Relaxed crystal structures

Li2InSn (F-43m), relaxed in r2SCAN:
{"group": "F-43m", "cell": {"a": 7.041}, "sites": [["In", "4a", 0, 0, 0], ["Sn", "4c", 0.25, 0.25, 0.25], ["Li", "4b", 0.5, 0.5, 0.5], ["Li", "4d", 0.75, 0.75, 0.75]]}

Li2InSn (Fm-3m), relaxed in r2SCAN:
{"group": "Fm-3m", "cell": {"a": 6.79}, "sites": [["In", "4a", 0, 0, 0], ["Sn", "4b", 0.5, 0.5, 0.5], ["Li", "8c", 0.25, 0.25, 0.25]]}

Li2InPb2 (I4/mmm), relaxed in r2SCAN:
{"group": "I4/mmm", "cell": {"a": 3.396, "c": 20.017}, "sites": [["In", "2a", 0, 0, 0], ["Pb", "4e", 0, 0, 0.1797], ["Li", "4e", 0, 0, 0.4169]]}

Li2TlIn (Fm-3m), relaxed in PBEsol:
{"group": "Fm-3m", "cell": {"a": 6.757}, "sites": [["In", "4a", 0, 0, 0], ["Tl", "4b", 0.5, 0.5, 0.5], ["Li", "8c", 0.25, 0.25, 0.25]]}

LiIn (Pm-3m), relaxed in PBEsol:
{"group": "Pm-3m", "cell": {"a": 3.341}, "sites": [["In", "1a", 0, 0, 0], ["Li", "1b", 0.5, 0.5, 0.5]]}

LiInBi (F-43m), relaxed in r2SCAN:
{"group": "F-43m", "cell": {"a": 6.689}, "sites": [["In", "4a", 0, 0, 0], ["Bi", "4b", 0.5, 0.5, 0.5], ["Li", "4c", 0.25, 0.25, 0.25]]}

Li3In2Sn (P-3m1), relaxed in r2SCAN:
{"group": "P-3m1", "cell": {"a": 4.802, "c": 5.864}, "sites": [["Sn", "1a", 0, 0, 0], ["In", "2d", "1/3", "2/3", 0.3412], ["Li", "1b", 0, 0, 0.5], ["Li", "2d", "1/3", "2/3", 0.8405]]}

LiIn2 (Cmcm), relaxed in r2SCAN:
{"group": "Cmcm", "cell": {"a": 9.46, "b": 5.043, "c": 5.685}, "sites": [["Li", "4c", 0, 0.3358, 0.25], ["In", "8g", 0.3354, 0.3423, 0.25]]}

Li2TlIn (F-43m), relaxed in r2SCAN:
{"group": "F-43m", "cell": {"a": 6.919}, "sites": [["In", "4a", 0, 0, 0], ["Tl", "4c", 0.25, 0.25, 0.25], ["Li", "4b", 0.5, 0.5, 0.5], ["Li", "4d", 0.75, 0.75, 0.75]]}

Li2InPb (P4/mmm), relaxed in PBEsol:
{"group": "P4/mmm", "cell": {"a": 3.462, "c": 6.747}, "sites": [["In", "1a", 0, 0, 0], ["Pb", "1b", 0, 0, 0.5], ["Li", "2h", 0.5, 0.5, 0.24]]}
